Relaxed structures from a DFT study of a free-standing (111) film of 5 cation layers cut from polar orthorhombic (Pca21) Hf0.5Zr0.5O2; polar axis c, Hf and Zr in alternate planes, bare

They can include metastable forms, forms that only their symmetry keeps from distorting, and reference structures, such as a clean host or a free molecule. Many lattices were held, and may come from another functional. Learned potentials proposed many of the starting structures, and made any amorphous part.

A film (10 Hf, 40 O and 10 Zr atoms), relaxed in r2SCAN+rVV10:
60
Lattice="7.1419 0 0 3.5415 6.3552 0 0 0 27.9" pbc="T T F"
O 1.034 0.038 6.984
O 8.678 5.764 7.11
O 3.57 2.455 7.199
O 6.899 2.581 7.631
Zr 1.802 1.629 7.948
Zr 3.466 4.985 7.91
Hf 5.152 1.378 7.992
Hf 7.249 4.603 8.217
O 3.379 0.273 8.693
O 9.021 3.715 8.76
O 5.211 4.433 8.774
O 6.503 0.148 9.157
O 4.706 2.052 9.872
O 1.574 1.472 9.995
O 7.24 4.591 10.286
Zr 3.5 0.485 10.844
Zr 5.359 3.71 10.904
O 3.384 4.515 10.905
Hf 8.844 3.367 10.998
Hf 7.19 0.286 11.122
O 6.968 2.312 11.612
O 5.438 5.786 11.667
O 5.216 0.131 11.773
O 2.959 2.092 12.061
O 8.272 4.073 12.851
O 5.149 3.51 12.958
O 7.246 0.25 13.266
Zr 7.051 2.511 13.813
O 3.394 0.164 13.877
Zr 8.933 5.724 13.892
Hf 5.247 5.395 13.965
Hf 3.614 2.29 14.051
O 5.438 1.45 14.612
O 3.377 4.31 14.566
O 1.642 2.122 14.704
O 6.511 4.115 15.043
O 4.671 6.053 15.823
O 8.731 5.516 15.94
O 3.669 2.293 16.211
Zr 1.816 1.366 16.809
O 6.95 2.178 16.802
Zr 3.462 4.497 16.751
Hf 5.246 1.073 16.955
Hf 7.174 4.33 17.046
O 6.925 6.347 17.504
O 8.995 3.447 17.593
O 5.199 4.121 17.707
O 10.064 6.109 17.998
O 1.528 1.166 18.817
O 4.709 1.741 18.794
O 7.224 4.326 19.199
Zr 5.355 3.494 19.748
Hf 8.776 2.936 19.802
O 3.325 4.161 19.778
Zr 3.469 0.235 19.864
Hf 10.581 6.331 19.947
O 6.91 2.127 20.484
O 5.283 5.501 20.529
O 8.755 6.112 20.694
O 2.858 1.797 20.916

A film (10 Hf, 40 O and 10 Zr atoms), relaxed in r2SCAN+rVV10:
60
Lattice="7.1419 0 0 3.5415 6.3552 0 0 0 28" pbc="T T F"
O 8.772 5.216 6.985
O 4.694 6.273 7.164
O 3.528 2.558 7.278
O 7.061 2.539 7.649
Zr 3.358 4.966 7.927
Zr 1.832 1.583 8.011
Hf 5.162 1.877 8.282
Hf 7.336 4.564 8.268
O 3.563 0.302 8.682
O 5.272 4.041 8.713
O 9.034 3.673 8.997
O 6.369 0.214 9.167
O 1.58 1.371 10.051
O 4.571 2.121 10.15
O 7.205 4.644 10.372
Zr 3.489 0.443 10.891
O 3.383 4.55 10.979
Hf 8.842 3.33 11.097
Zr 5.378 3.781 11.061
Hf 7.137 0.281 11.171
O 6.955 2.326 11.648
O 5.413 5.8 11.78
O 5.186 0.151 11.877
O 2.872 2.064 12.185
O 8.225 4.088 12.934
O 5.127 3.499 13.061
O 7.221 0.265 13.337
Zr 7.031 2.505 13.897
O 3.364 0.161 14.011
Zr 8.91 5.729 13.982
Hf 3.578 2.278 14.145
Hf 5.214 5.403 14.074
O 3.347 4.311 14.647
O 5.416 1.449 14.707
O 1.605 2.134 14.815
O 6.471 4.102 15.14
O 4.623 6.06 15.916
O 8.703 5.508 16.033
O 3.639 2.293 16.304
Zr 3.426 4.491 16.843
Zr 1.784 1.365 16.912
O 6.914 2.175 16.917
Hf 5.213 1.067 17.05
Hf 7.14 4.324 17.139
O 6.89 6.343 17.592
O 8.964 3.442 17.692
O 5.163 4.126 17.802
O 10.026 6.101 18.097
O 1.496 1.161 18.917
O 4.67 1.739 18.888
O 7.193 4.325 19.293
Zr 5.323 3.492 19.84
Hf 8.742 2.932 19.9
O 3.291 4.157 19.88
Zr 3.438 0.232 19.963
Hf 10.548 6.325 20.044
O 6.875 2.125 20.577
O 5.252 5.496 20.626
O 8.722 6.111 20.795
O 2.823 1.792 21.015

A film (10 Hf, 40 O and 10 Zr atoms), relaxed in r2SCAN+rVV10:
60
Lattice="7.1419 0 0 3.5415 6.3552 0 0 0 28.1" pbc="T T F"
O 4.526 6.147 7.023
O 3.831 2.746 7.277
O 8.666 5.692 7.365
O 6.785 2.57 7.728
Zr 3.463 4.67 7.95
Hf 5.024 1.368 8.118
Zr 1.262 1.314 8.264
Hf 7.211 4.579 8.374
O 3.267 0.305 8.781
O 8.933 3.54 8.884
O 5.19 4.477 9.027
O 6.75 0.3 9.176
O 4.692 2.013 10.01
O 1.567 1.421 10.293
O 7.251 4.621 10.435
Zr 3.459 0.48 10.985
O 3.329 4.531 10.993
Zr 5.334 3.704 11.061
Hf 8.82 3.353 11.155
Hf 7.162 0.262 11.284
O 6.914 2.326 11.753
O 5.414 5.751 11.849
O 5.191 0.127 11.905
O 2.987 2.117 12.215
O 8.253 4.07 13.004
O 5.118 3.519 13.129
O 7.219 0.257 13.417
O 3.37 0.17 14.031
Zr 7.02 2.518 13.964
Zr 8.9 5.729 14.05
Hf 5.222 5.398 14.126
Hf 3.59 2.299 14.211
O 3.346 4.32 14.727
O 5.413 1.454 14.77
O 1.612 2.124 14.857
O 6.492 4.121 15.2
O 4.643 6.06 15.984
O 8.703 5.525 16.099
O 3.64 2.3 16.372
Zr 3.433 4.504 16.911
Zr 1.785 1.374 16.969
O 6.92 2.185 16.966
Hf 5.217 1.08 17.117
Hf 7.145 4.338 17.208
O 6.897 6.354 17.666
O 8.965 3.456 17.753
O 5.17 4.129 17.867
O 10.034 6.116 18.16
O 1.499 1.175 18.978
O 4.682 1.748 18.957
O 7.196 4.333 19.361
Zr 5.326 3.502 19.91
O 3.296 4.169 19.941
Zr 3.442 0.243 20.026
Hf 8.747 2.943 19.964
Hf 10.552 6.339 20.109
O 6.882 2.135 20.649
O 5.255 5.509 20.69
O 8.727 6.119 20.858
O 2.831 1.804 21.077
